Computed properties of Li2MgHgBi2 (P-4m2)

This crystal was modelled from Li2MgHgAs2 (P-4m2; itself a constructed crystal) by replacing As by Bi.

We optimised the atoms and lattice with plane-wave r2SCAN in VASP, keeping the symmetry. We then ran the hybrid LC-ωPBE (VASP) on the result. For comparison we relaxed it with PBEsol (VASP) and the machine-learned potential PET-OMAD-S.

Computing times, on virtual CPUs of a shared Intel Xeon server
Method | k-points | One run
r2SCAN (VASP) | 6×6×5 | not given
r2SCAN (GPAW) | 6×6×5 | 4 min on 2 CPUs
PBEsol (VASP) | 6×6×5 | not given
SCAN (GPAW) | 6×6×5 | 4.4 min on 2 CPUs
HSE06 (VASP) | 4×4×3 | not given
LC-ωPBE (VASP) | 4×4×3 | not given
PET-OMAD-S | n/a | under 1 s on 1 CPU
One run is the wall time to compute the 6-atom cell from scratch, at fixed geometry with those k-points, plus any analysis of its bands, orbitals and charges, which differs between methods.

Spin-orbit coupling is left out of the properties listed below, though the crystal holds Bi and Hg. LC-ωPBE is a long-range-corrected hybrid that was made for molecules, and leaves out a solid's screening. LC-ωPBE typically makes a semiconductor's gap 4.5 eV too wide.

The crystal is tetragonal (P-4m2). Its primitive cell in extended XYZ format, in Å:
6
Lattice="4.8446 0 0 0 4.8446 0 0 0 6.7889" pbc="T T T"
Li 0 0 0
Li 2.422 2.422 3.394
Mg 2.422 2.422 0
Bi 0 2.422 1.644
Bi 2.422 0 5.145
Hg 0 0 3.394

At 0 K, PBEsol finds no imaginary vibration at the zone centre, though PET-OMAD-S finds a vibration that is very soft or unstable.

Property | r2SCAN | PBEsol | PET-OMAD-S | LC-ωPBE
Band gap (eV) | 0.00 | 0.00 | n/a | 3.07
Formation energy (eV/atom) | −0.372 | −0.304 | −0.311 | n/a
Volume per atom (Å³) | 26.56 | 26.14 | 26.14 | n/a
Bulk modulus (GPa) | n/a | 35 | 35 | n/a
Shear modulus (GPa) | n/a | 16 | 17 | n/a
Debye temperature from elasticity (K) | n/a | 170 | 177 | n/a
Highest TO phonon at Γ (cm⁻¹) | n/a | 288 | 280 | n/a

It has no band gap in r2SCAN.